Relaxed structures: P63/mmc Mg(0001) on Pnma MoGe2(100)

14 cells of Mg(0001) on 4 of MoGe2(100), with [10-10] along [021]; the film is strained by +1.9% and −3.1% in the plane and +0.3% along its normal. The learned potential PET-MAD placed the film on the substrate, for up to three pairs of terminations. DFT then relaxed up to 6 Å on each side of the interface, with the rest of the substrate held and the rest of the film rigid, and the same atoms of each slab alone.

The interface (Ge64Mg70Mo32), relaxed in r2SCAN+rVV10:
166
Lattice="6.9025 8.5604 0 -6.9025 8.5604 0 0 0 38.4" pbc="T T F"
Ge -6.035 7.589 7.3
Ge -2.584 7.589 7.3
Ge 0.867 7.589 7.3
Ge 4.318 7.589 7.3
Ge -2.593 3.915 7.58
Ge 0.858 3.915 7.58
Ge -2.593 12.476 7.58
Ge 0.858 12.476 7.58
Mo -4.317 5.75 8.341
Mo -0.866 5.75 8.341
Mo 2.585 5.75 8.341
Mo -0.866 14.31 8.341
Mo 0.863 1.462 8.426
Mo -2.588 10.022 8.426
Mo 0.863 10.022 8.426
Mo 4.314 10.022 8.426
Ge -4.311 8.208 9.049
Ge -0.86 8.208 9.049
Ge 2.591 8.208 9.049
Ge 6.042 8.208 9.049
Ge -0.863 3.132 9.476
Ge -4.314 11.693 9.476
Ge -0.863 11.693 9.476
Ge 2.588 11.693 9.476
Ge -2.589 5.39 10.259
Ge 0.862 5.39 10.259
Ge 4.313 5.39 10.259
Ge 0.862 13.951 10.259
Ge -6.038 8.9 10.754
Ge -2.587 8.9 10.754
Ge 0.864 8.9 10.754
Ge 4.316 8.9 10.754
Mo 0.862 2.801 11.505
Mo -4.314 7.077 11.479
Mo -0.862 7.077 11.479
Mo 2.589 7.077 11.479
Mo -2.589 11.362 11.505
Mo 0.862 11.362 11.505
Mo 4.314 11.362 11.505
Mo -0.862 15.637 11.479
Ge -0.863 4.621 12.197
Ge 2.588 4.621 12.197
Ge -0.863 13.182 12.197
Ge 2.588 13.182 12.197
Ge -0.863 1.124 12.641
Ge -4.314 9.684 12.641
Ge -0.863 9.684 12.641
Ge 2.588 9.684 12.641
Ge -2.588 7.437 13.443
Ge 0.863 7.437 13.443
Ge 4.314 7.437 13.443
Ge 0.863 15.997 13.443
Ge -2.591 3.939 13.91
Ge 0.864 3.94 13.908
Ge -2.585 12.514 13.915
Ge 0.863 12.51 13.916
Mo 0.857 1.462 14.637
Mo -4.313 5.755 14.632
Mo -0.864 5.75 14.621
Mo 2.592 5.754 14.635
Mo -2.585 10.039 14.619
Mo 0.864 10.036 14.621
Mo 4.32 10.024 14.643
Mo -0.861 14.314 14.66
Ge -4.319 8.209 15.348
Ge -0.86 8.208 15.334
Ge 2.599 8.208 15.354
Ge 6.04 8.197 15.394
Ge -0.866 3.163 15.776
Ge -4.308 11.733 15.763
Ge -0.863 11.748 15.783
Ge 2.591 11.734 15.781
Ge -2.579 5.417 16.638
Ge 0.86 5.413 16.637
Ge 4.323 5.467 16.714
Ge 0.863 14.009 16.699
Ge -2.579 8.913 17.042
Ge 0.86 8.893 17.043
Ge -6.034 8.851 17.113
Ge 4.316 8.866 17.117
Mo 0.871 2.83 17.7
Mo -4.242 7.099 17.736
Mo -2.582 11.432 17.736
Mo 0.875 11.405 17.728
Mo -0.863 7.098 17.754
Mo 2.526 7.104 17.76
Mo 4.306 11.424 17.754
Mo -0.852 15.663 17.951
Ge -0.828 4.583 18.533
Ge 2.57 4.607 18.566
Ge 2.57 13.183 18.601
Ge -0.857 9.7 18.739
Ge -0.836 13.098 18.674
Ge -0.866 1.211 18.81
Ge -4.295 9.699 18.753
Ge 2.581 9.723 18.799
Mg 0.644 6.225 20.163
Mg -2.289 7.965 20.264
Mg -5.182 6.742 20.385
Mg 3.619 7.525 20.359
Mg -2.512 5.022 20.608
Mg 0.108 3.133 20.681
Mg -1.756 11.204 20.723
Mg 1.22 12.122 20.681
Mg 0.845 9.118 20.775
Mg 4.069 10.598 20.813
Mg 6.425 8.584 21.032
Mg -1.072 14.274 20.984
Mg 2.963 4.538 21.142
Mg -4.505 9.886 21.272
Mg -1.294 6.344 23.143
Mg 1.626 7.451 23.158
Mg -0.935 9.352 23.23
Mg 2.586 13.595 23.179
Mg -1.814 3.299 23.307
Mg -3.782 8.029 23.321
Mg 4.534 8.753 23.301
Mg 2.089 10.56 23.275
Mg -0.374 12.404 23.31
Mg 1.071 4.465 23.353
Mg 4.129 5.776 23.428
Mg 0.228 15.486 23.374
Mg 0.573 1.431 23.461
Mg -3.303 11.253 23.464
Mg -0.047 3.13 25.854
Mg 2.911 4.353 25.854
Mg -2.512 4.965 25.854
Mg 0.446 6.188 25.854
Mg -4.977 6.799 25.854
Mg 3.404 7.411 25.854
Mg -2.019 8.022 25.854
Mg 6.363 8.633 25.854
Mg 0.939 9.245 25.854
Mg -4.484 9.856 25.854
Mg 3.897 10.468 25.854
Mg -1.526 11.079 25.854
Mg 1.432 12.302 25.854
Mg -1.033 14.137 25.854
Mg 0.628 1.434 28.454
Mg -1.837 3.269 28.454
Mg 1.122 4.492 28.454
Mg 4.08 5.715 28.454
Mg -1.344 6.326 28.454
Mg 1.615 7.549 28.454
Mg -3.809 8.16 28.454
Mg 4.573 8.772 28.454
Mg -0.851 9.383 28.454
Mg 2.108 10.606 28.454
Mg -3.316 11.218 28.454
Mg -0.358 12.441 28.454
Mg 2.601 13.664 28.454
Mg 0.135 15.498 28.454
Mg -0.047 3.132 31.076
Mg 2.911 4.355 31.076
Mg -2.513 4.966 31.076
Mg 0.446 6.189 31.076
Mg -4.978 6.801 31.076
Mg 3.404 7.412 31.076
Mg -2.019 8.023 31.076
Mg 6.362 8.635 31.076
Mg 0.939 9.246 31.076
Mg -4.485 9.858 31.076
Mg 3.897 10.469 31.076
Mg -1.526 11.081 31.076
Mg 1.432 12.304 31.076
Mg -1.033 14.138 31.076

The strained slab of P63/mmc Mg(0001) alone (Mg70), relaxed in r2SCAN+rVV10:
70
Lattice="6.9025 8.5604 0 -6.9025 8.5604 0 0 0 24" pbc="T T F"
Mg -0.021 3.144 6.793
Mg 2.938 4.367 6.793
Mg -2.486 4.979 6.793
Mg 0.472 6.201 6.794
Mg -4.951 6.813 6.793
Mg 3.43 7.424 6.793
Mg -1.993 8.036 6.794
Mg 6.389 8.647 6.793
Mg 0.965 9.258 6.793
Mg -4.458 9.87 6.796
Mg 3.924 10.482 6.793
Mg -1.5 11.093 6.792
Mg 1.458 12.316 6.793
Mg -1.007 14.15 6.794
Mg 0.654 1.424 9.431
Mg -1.811 3.258 9.431
Mg 1.148 4.481 9.431
Mg 4.106 5.704 9.431
Mg -1.317 6.315 9.431
Mg 1.641 7.538 9.432
Mg -3.783 8.15 9.432
Mg 4.599 8.761 9.431
Mg -0.825 9.373 9.431
Mg 2.134 10.596 9.431
Mg -3.289 11.207 9.431
Mg -0.331 12.43 9.431
Mg 2.627 13.653 9.431
Mg 0.162 15.488 9.431
Mg -0.021 3.138 12.001
Mg 2.938 4.361 12.001
Mg -2.486 4.972 12.001
Mg 0.472 6.195 12.001
Mg -4.951 6.806 12.001
Mg 3.431 7.418 12.001
Mg -1.993 8.029 12.001
Mg 6.389 8.641 12.001
Mg 0.965 9.252 12.001
Mg -4.458 9.864 12.001
Mg 3.924 10.475 12.001
Mg -1.5 11.087 12.001
Mg 1.458 12.31 12.001
Mg -1.007 14.144 12.001
Mg 0.655 1.442 14.601
Mg -1.81 3.276 14.601
Mg 1.148 4.499 14.601
Mg 4.106 5.722 14.601
Mg -1.317 6.333 14.601
Mg 1.641 7.556 14.601
Mg -3.783 8.168 14.601
Mg 4.599 8.779 14.601
Mg -0.824 9.391 14.601
Mg 2.134 10.614 14.601
Mg -3.29 11.225 14.601
Mg -0.331 12.448 14.601
Mg 2.627 13.671 14.601
Mg 0.162 15.505 14.601
Mg -0.021 3.139 17.223
Mg 2.937 4.362 17.223
Mg -2.486 4.973 17.223
Mg 0.472 6.196 17.223
Mg -4.951 6.808 17.223
Mg 3.43 7.419 17.223
Mg -1.993 8.031 17.223
Mg 6.388 8.642 17.223
Mg 0.965 9.254 17.223
Mg -4.458 9.865 17.223
Mg 3.923 10.477 17.223
Mg -1.5 11.088 17.223
Mg 1.458 12.311 17.223
Mg -1.007 14.145 17.223
